Relaxed structures: Fm-3m HoAs(100) on R-3m CaCN2(01-12)

6 cells of HoAs(100) on 5 of CaCN2(01-12), with [01-3] along [4-3-11]; the film is strained by +0.6% and −1.6% in the plane and +0.4% along its normal. The learned potential PET-MAD placed the film on the substrate, for up to three pairs of terminations. DFT then relaxed up to 6 Å on each side of the interface, with the rest of the substrate held and the rest of the film rigid, and the same atoms of each slab alone.

The interface (24 As, 35 C, 35 Ca, 24 Ho and 70 N atoms), relaxed in r2SCAN+rVV10:
188
Lattice="-7.3338 5.3789 0 -3.6669 -10.7578 0 0 0 43.2" pbc="T T F"
N -5.499 -9.076 6.71
N -9.165 -3.698 6.71
N -5.499 -3.697 6.71
N -1.832 -3.697 6.71
N -5.499 1.681 6.71
C -9.165 -4.857 7.075
C -5.498 -4.857 7.075
C -1.831 -4.857 7.075
C -5.498 0.521 7.075
C -1.831 0.521 7.075
Ca -7.33 -7.609 7.152
Ca -3.664 -7.609 7.152
Ca -7.33 -2.231 7.152
Ca -3.664 -2.231 7.152
Ca -7.33 3.148 7.152
N -9.164 -6.034 7.465
N -5.497 -6.034 7.465
N -9.164 -0.655 7.465
N -5.497 -0.655 7.465
N -1.83 -0.655 7.465
N -7.334 -7.792 9.553
N -3.667 -7.792 9.553
N -7.334 -2.413 9.553
N -3.667 -2.413 9.553
N -7.334 2.966 9.553
C -3.667 -8.927 10.013
Ca -9.166 -6.234 9.972
Ca -5.499 -6.234 9.972
C -7.334 -3.548 10.013
C -3.667 -3.548 10.013
Ca -9.165 -0.855 9.972
Ca -5.499 -0.855 9.972
Ca -1.832 -0.855 9.972
C -7.334 1.831 10.013
C -3.667 1.831 10.013
N -3.666 -10.062 10.475
N -7.333 -4.683 10.475
N -3.666 -4.683 10.475
N -7.333 0.696 10.475
N -3.666 0.696 10.475
N -9.167 -6.558 12.433
N -5.5 -6.558 12.433
N -9.167 -1.179 12.433
N -5.5 -1.179 12.433
N -1.833 -1.179 12.433
Ca -3.667 -10.379 12.917
C -5.5 -7.689 12.917
Ca -7.334 -5 12.917
Ca -3.667 -5 12.917
C -9.167 -2.31 12.917
C -5.5 -2.31 12.917
C -1.834 -2.31 12.917
Ca -7.334 0.379 12.917
Ca -3.667 0.379 12.917
C -5.5 3.069 12.917
N -5.5 -8.82 13.401
N -9.167 -3.441 13.401
N -5.5 -3.441 13.401
N -1.834 -3.441 13.401
N -5.5 1.938 13.401
N -3.667 -10.687 15.352
N -7.334 -5.308 15.352
N -3.667 -5.308 15.352
N -7.334 0.071 15.352
N -3.667 0.071 15.352
Ca -5.5 -9.129 15.836
C -7.334 -6.439 15.836
C -3.667 -6.439 15.836
Ca -9.167 -3.75 15.836
Ca -5.5 -3.75 15.836
Ca -1.834 -3.75 15.836
C -7.334 -1.06 15.836
C -3.667 -1.06 15.836
Ca -5.5 1.629 15.836
C -7.334 4.319 15.836
N -7.334 -7.57 16.32
N -3.667 -7.57 16.32
N -7.334 -2.191 16.32
N -3.667 -2.191 16.32
N -7.334 3.188 16.32
N -9.167 -4.058 18.271
N -5.5 -4.058 18.271
N -1.833 -4.058 18.271
N -5.5 1.321 18.271
N -1.833 1.321 18.271
Ca -7.334 -7.879 18.755
Ca -3.667 -7.879 18.755
C -9.167 -5.189 18.755
C -5.5 -5.189 18.755
C -1.834 -5.189 18.755
Ca -7.334 -2.5 18.755
Ca -3.667 -2.5 18.755
C -5.5 0.19 18.755
C -1.833 0.19 18.755
Ca -7.334 2.879 18.755
N -9.167 -6.32 19.239
N -5.5 -6.32 19.239
N -9.167 -0.941 19.239
N -5.5 -0.941 19.239
N -1.833 -0.941 19.239
N -3.68 -8.247 21.17
N -7.318 -2.793 21.201
N -3.7 -2.742 21.167
N -7.304 2.624 21.167
N -3.658 2.569 21.215
Ca -5.479 -6.617 21.643
C -3.674 -3.903 21.564
Ca -9.202 -1.299 21.649
Ca -5.5 -1.161 21.629
C -7.36 1.463 21.561
C -3.701 -9.341 21.724
Ca -9.15 -6.599 21.708
C -7.307 -3.921 21.687
Ca -1.828 -1.312 21.747
C -3.617 1.448 21.719
N -3.652 -5.055 21.98
N -7.408 0.306 21.96
N -7.299 -5.048 22.176
N -3.587 0.328 22.227
N -3.711 -10.436 22.286
N -1.866 -3.207 23.944
N -5.228 -6.68 24.018
N -5.67 -1.214 24.012
N -5.504 3.888 24.115
N -9.283 -1.46 24.177
Ca -3.61 -4.926 24.41
Ca -7.583 0.234 24.352
C -5.517 -2.325 24.499
C -1.79 -2.144 24.536
C -5.812 -7.583 24.615
Ca -7.135 -5.259 24.61
C -9.062 -2.58 24.634
C -5.745 2.789 24.612
Ca -10.754 -5.117 24.707
Ca -3.884 0.327 24.709
N -5.352 -3.427 25.019
N -8.861 -3.708 25.084
N -1.724 -1.023 25.079
N -5.963 1.69 25.118
N -6.465 -8.41 25.231
As -2.248 -3.664 27.411
As -4.071 -8.968 27.525
As -5.923 -5.418 27.512
Ho -5.039 -2.746 27.472
As -7.688 -1.602 27.516
Ho -6.813 -8.076 27.555
Ho -8.669 -4.292 27.644
Ho -1.397 -0.931 27.557
As -4.095 -0.035 27.596
Ho -6.707 1.086 27.607
As -5.899 3.808 27.578
Ho -3.133 -6.297 27.786
Ho -4.094 -8.957 30.437
Ho -5.927 -5.344 30.434
Ho -2.242 -3.551 30.419
As -4.982 -2.673 30.416
Ho -7.689 -1.725 30.43
As -1.337 -0.882 30.447
Ho -4.07 0.027 30.442
Ho -5.896 3.661 30.433
As -6.824 -8.042 30.462
As -3.157 -6.252 30.498
As -8.641 -4.397 30.476
As -6.806 0.979 30.453
As -4.068 -8.923 33.306
Ho -6.818 -8.027 33.336
Ho -3.151 -6.234 33.336
As -5.902 -5.337 33.306
Ho -8.651 -4.441 33.336
As -2.235 -3.544 33.306
Ho -4.984 -2.648 33.336
As -7.735 -1.751 33.306
Ho -1.318 -0.855 33.336
As -4.068 0.042 33.306
Ho -6.818 0.938 33.336
As -5.902 3.628 33.306
Ho -4.07 -8.921 36.141
Ho -5.903 -5.335 36.141
Ho -2.236 -3.542 36.141
Ho -7.736 -1.75 36.141
Ho -4.069 0.043 36.141
Ho -5.903 3.629 36.141
As -6.817 -8.025 36.289
As -3.151 -6.232 36.289
As -8.651 -4.439 36.289
As -4.984 -2.647 36.289
As -1.317 -0.853 36.289
As -6.817 0.939 36.289

The strained slab of Fm-3m HoAs(100) alone (24 As and 24 Ho atoms), relaxed in r2SCAN+rVV10:
48
Lattice="-7.3338 5.3789 0 -3.6669 -10.7578 0 0 0 22.4" pbc="T T F"
As -4.066 -8.911 6.825
As -5.9 -5.325 6.825
As -2.233 -3.532 6.825
As -7.733 -1.739 6.825
As -4.066 0.054 6.825
As -5.9 3.64 6.825
Ho -6.817 -8.014 6.993
Ho -3.15 -6.221 6.993
Ho -8.65 -4.428 6.993
Ho -4.983 -2.635 6.993
Ho -1.316 -0.842 6.993
Ho -6.817 0.951 6.993
Ho -4.066 -8.912 9.752
As -6.817 -8.015 9.794
As -3.15 -6.222 9.794
Ho -5.9 -5.326 9.752
As -8.65 -4.429 9.794
Ho -2.233 -3.533 9.752
As -4.983 -2.636 9.794
Ho -7.733 -1.74 9.752
As -1.316 -0.843 9.794
Ho -4.066 0.053 9.752
As -6.817 0.95 9.794
Ho -5.9 3.639 9.752
As -4.067 -8.913 12.64
As -5.9 -5.327 12.64
As -2.233 -3.534 12.64
As -7.733 -1.741 12.64
As -4.066 0.052 12.64
As -5.9 3.638 12.64
Ho -6.816 -8.017 12.67
Ho -3.149 -6.224 12.67
Ho -8.65 -4.431 12.67
Ho -4.983 -2.638 12.67
Ho -1.316 -0.845 12.67
Ho -6.816 0.948 12.67
Ho -4.068 -8.911 15.474
Ho -5.901 -5.325 15.474
Ho -2.234 -3.532 15.474
Ho -7.735 -1.74 15.474
Ho -4.068 0.053 15.474
Ho -5.901 3.639 15.474
As -6.816 -8.015 15.623
As -3.149 -6.222 15.623
As -8.649 -4.429 15.623
As -4.982 -2.636 15.623
As -1.315 -0.844 15.623
As -6.816 0.949 15.623
